Relaxed structures from a DFT study of H2O2 adsorbed on bare MgO(100)

They can include metastable forms and reference structures, such as a clean host or a free molecule. Learned potentials proposed many of the starting structures, and made any amorphous part.

A slab (H2Mg48O50), relaxed in r2SCAN+rVV10 with the first 32 atoms held:
100
Lattice="11.8655 0 0 0 11.8655 0 0 0 21" pbc="T T F"
O 1.464 1.476 5
O 4.431 1.476 5
O 7.397 1.476 5
O 10.364 1.476 5
Mg 2.948 2.96 5.04
Mg 5.915 2.96 5.04
Mg 8.881 2.96 5.04
Mg 11.847 2.96 5.04
O 1.464 4.442 5
O 4.431 4.442 5
O 7.397 4.442 5
O 10.364 4.442 5
Mg 2.948 5.926 5.04
Mg 5.915 5.926 5.04
Mg 8.881 5.926 5.04
Mg 11.847 5.926 5.04
O 1.464 7.408 5
O 4.431 7.408 5
O 7.397 7.408 5
O 10.364 7.408 5
Mg 2.948 8.892 5.04
Mg 5.915 8.892 5.04
Mg 8.881 8.892 5.04
Mg 11.847 8.892 5.04
O 1.464 10.375 5
O 4.431 10.375 5
O 7.397 10.375 5
O 10.364 10.375 5
Mg 2.948 11.859 5.04
Mg 5.915 11.859 5.04
Mg 8.881 11.859 5.04
Mg 11.847 11.859 5.04
Mg 1.466 1.473 7.129
Mg 4.433 1.478 7.122
Mg 7.399 1.477 7.119
Mg 10.367 1.472 7.125
O 2.95 2.962 7.118
O 5.917 2.961 7.118
O 8.882 2.959 7.119
O 11.848 2.959 7.117
Mg 1.467 4.445 7.115
Mg 4.436 4.445 7.115
Mg 7.398 4.442 7.119
Mg 10.36 4.444 7.114
O 2.949 5.926 7.115
O 5.916 5.926 7.117
O 8.879 5.925 7.117
O 11.845 5.925 7.116
Mg 1.462 7.406 7.114
Mg 4.435 7.407 7.114
Mg 7.396 7.409 7.119
Mg 10.359 7.406 7.115
O 2.946 8.892 7.117
O 5.913 8.892 7.119
O 8.878 8.89 7.117
O 11.845 8.889 7.118
Mg 1.463 10.379 7.128
Mg 4.428 10.379 7.125
Mg 7.396 10.374 7.119
Mg 10.362 10.373 7.122
O 2.943 11.861 7.145
O 5.914 11.859 7.12
O 8.881 11.858 7.12
O 11.852 11.856 7.145
O 1.484 1.535 9.248
O 4.447 1.492 9.235
O 7.402 1.476 9.237
O 10.367 1.481 9.239
Mg 2.969 2.991 9.192
Mg 5.922 2.962 9.201
Mg 8.88 2.958 9.203
Mg 11.832 2.99 9.18
O 7.399 4.443 9.238
O 10.362 4.446 9.232
O 1.465 4.451 9.232
O 4.436 4.45 9.234
Mg 2.947 5.927 9.197
Mg 5.916 5.927 9.2
Mg 8.879 5.924 9.2
Mg 11.847 5.924 9.197
O 1.464 7.4 9.231
O 4.433 7.405 9.232
O 7.396 7.408 9.237
O 10.359 7.401 9.234
Mg 2.963 8.862 9.18
Mg 5.914 8.893 9.202
Mg 8.872 8.889 9.201
Mg 11.825 8.86 9.192
O 1.446 10.317 9.248
O 4.428 10.37 9.239
O 7.393 10.375 9.236
O 10.347 10.359 9.234
Mg 5.923 11.86 9.204
Mg 8.871 11.857 9.204
Mg 3.006 0.022 9.269
Mg 11.788 11.829 9.269
H 1.142 1.094 10.712
H 1.785 10.756 10.717
O 0.844 0.388 11.387
O 2.08 11.464 11.389

A slab (H2Mg48O50), relaxed in r2SCAN+rVV10 with the first 32 atoms held:
100
Lattice="11.8655 0 0 0 11.8655 0 0 0 21" pbc="T T F"
O 1.464 1.476 5
O 4.431 1.476 5
O 7.397 1.476 5
O 10.364 1.476 5
Mg 2.948 2.96 5.04
Mg 5.915 2.96 5.04
Mg 8.881 2.96 5.04
Mg 11.847 2.96 5.04
O 1.464 4.442 5
O 4.431 4.442 5
O 7.397 4.442 5
O 10.364 4.442 5
Mg 2.948 5.926 5.04
Mg 5.915 5.926 5.04
Mg 8.881 5.926 5.04
Mg 11.847 5.926 5.04
O 1.464 7.408 5
O 4.431 7.408 5
O 7.397 7.408 5
O 10.364 7.408 5
Mg 2.948 8.892 5.04
Mg 5.915 8.892 5.04
Mg 8.881 8.892 5.04
Mg 11.847 8.892 5.04
O 1.464 10.375 5
O 4.431 10.375 5
O 7.397 10.375 5
O 10.364 10.375 5
Mg 2.948 11.859 5.04
Mg 5.915 11.859 5.04
Mg 8.881 11.859 5.04
Mg 11.847 11.859 5.04
Mg 1.463 1.48 7.129
Mg 4.428 1.48 7.125
Mg 7.396 1.476 7.119
Mg 10.362 1.474 7.123
O 2.943 2.962 7.145
O 5.914 2.96 7.12
O 8.881 2.959 7.12
O 11.852 2.957 7.145
Mg 1.466 4.439 7.129
Mg 4.433 4.444 7.122
Mg 7.399 4.443 7.119
Mg 10.367 4.438 7.126
O 2.95 5.929 7.118
O 5.917 5.928 7.118
O 8.882 5.925 7.119
O 11.848 5.926 7.117
Mg 1.467 7.411 7.114
Mg 4.436 7.412 7.115
Mg 7.398 7.408 7.119
Mg 10.36 7.41 7.114
O 2.949 8.893 7.115
O 5.916 8.892 7.117
O 8.879 8.891 7.117
O 11.845 8.891 7.115
Mg 1.462 10.373 7.114
Mg 4.435 10.373 7.114
Mg 7.397 10.376 7.119
Mg 10.359 10.373 7.115
O 2.946 11.858 7.117
O 5.913 11.859 7.119
O 8.878 11.856 7.117
O 11.845 11.855 7.118
O 1.446 1.418 9.248
O 4.428 1.471 9.239
O 7.393 1.476 9.236
O 10.347 1.46 9.235
Mg 5.923 2.961 9.204
Mg 8.871 2.958 9.204
O 7.402 4.443 9.237
O 10.367 4.447 9.24
O 1.484 4.501 9.247
O 4.447 4.458 9.234
Mg 5.922 5.928 9.201
Mg 8.88 5.925 9.203
Mg 2.969 5.957 9.192
Mg 11.832 5.956 9.18
O 1.465 7.418 9.231
O 4.436 7.417 9.234
O 7.399 7.409 9.237
O 10.362 7.412 9.231
Mg 2.947 8.893 9.197
Mg 5.916 8.893 9.199
Mg 8.879 8.891 9.2
Mg 11.848 8.891 9.197
O 1.464 10.367 9.231
O 4.433 10.372 9.231
O 7.396 10.375 9.237
O 10.359 10.367 9.234
Mg 2.963 11.828 9.18
Mg 11.826 11.826 9.192
Mg 5.914 11.859 9.202
Mg 8.873 11.856 9.201
Mg 11.788 2.93 9.269
Mg 3.006 2.988 9.269
H 1.786 1.858 10.718
H 1.142 4.062 10.717
O 2.083 2.566 11.389
O 0.847 3.355 11.389

A slab (H2Mg48O50), relaxed in r2SCAN+rVV10 with the first 32 atoms held:
100
Lattice="11.8655 0 0 0 11.8655 0 0 0 21" pbc="T T F"
O 1.464 1.476 5
O 4.431 1.476 5
O 7.397 1.476 5
O 10.364 1.476 5
Mg 2.948 2.96 5.04
Mg 5.915 2.96 5.04
Mg 8.881 2.96 5.04
Mg 11.847 2.96 5.04
O 1.464 4.442 5
O 4.431 4.442 5
O 7.397 4.442 5
O 10.364 4.442 5
Mg 2.948 5.926 5.04
Mg 5.915 5.926 5.04
Mg 8.881 5.926 5.04
Mg 11.847 5.926 5.04
O 1.464 7.408 5
O 4.431 7.408 5
O 7.397 7.408 5
O 10.364 7.408 5
Mg 2.948 8.892 5.04
Mg 5.915 8.892 5.04
Mg 8.881 8.892 5.04
Mg 11.847 8.892 5.04
O 1.464 10.375 5
O 4.431 10.375 5
O 7.397 10.375 5
O 10.364 10.375 5
Mg 2.948 11.859 5.04
Mg 5.915 11.859 5.04
Mg 8.881 11.859 5.04
Mg 11.847 11.859 5.04
Mg 1.466 1.472 7.129
Mg 4.433 1.478 7.122
Mg 7.399 1.477 7.119
Mg 10.367 1.472 7.126
O 2.95 2.962 7.118
O 5.917 2.961 7.118
O 8.883 2.959 7.119
O 11.848 2.959 7.118
Mg 1.467 4.445 7.114
Mg 4.436 4.445 7.115
Mg 7.399 4.442 7.119
Mg 10.36 4.444 7.114
O 2.949 5.926 7.115
O 5.916 5.926 7.117
O 8.879 5.925 7.117
O 11.845 5.925 7.116
Mg 1.463 7.406 7.114
Mg 4.435 7.407 7.114
Mg 7.397 7.409 7.119
Mg 10.359 7.406 7.115
O 2.946 8.892 7.117
O 5.913 8.892 7.119
O 8.878 8.89 7.118
O 11.845 8.889 7.118
Mg 1.464 10.379 7.129
Mg 4.429 10.379 7.125
Mg 7.396 10.374 7.119
Mg 10.362 10.373 7.123
O 2.943 11.861 7.145
O 5.914 11.859 7.12
O 8.881 11.858 7.12
O 11.852 11.856 7.145
O 1.484 1.534 9.248
O 4.448 1.492 9.234
O 7.402 1.476 9.237
O 10.367 1.481 9.24
Mg 2.969 2.991 9.192
Mg 5.923 2.962 9.201
Mg 8.881 2.958 9.203
Mg 11.833 2.989 9.18
O 7.399 4.443 9.238
O 10.362 4.446 9.232
O 1.465 4.451 9.232
O 4.436 4.45 9.234
Mg 2.948 5.926 9.197
Mg 5.916 5.927 9.2
Mg 8.879 5.924 9.2
Mg 11.848 5.924 9.197
O 1.464 7.4 9.231
O 4.433 7.405 9.232
O 7.396 7.408 9.237
O 10.359 7.401 9.234
Mg 2.963 8.861 9.179
Mg 5.915 8.893 9.202
Mg 8.873 8.889 9.201
Mg 11.826 8.86 9.192
O 1.446 10.317 9.248
O 4.428 10.37 9.239
O 7.393 10.375 9.237
O 10.348 10.36 9.235
Mg 5.924 11.86 9.204
Mg 8.872 11.857 9.204
Mg 3.008 0.022 9.268
Mg 11.789 11.829 9.269
H 1.15 1.094 10.719
H 1.791 10.755 10.716
O 0.857 0.387 11.393
O 2.093 11.463 11.386
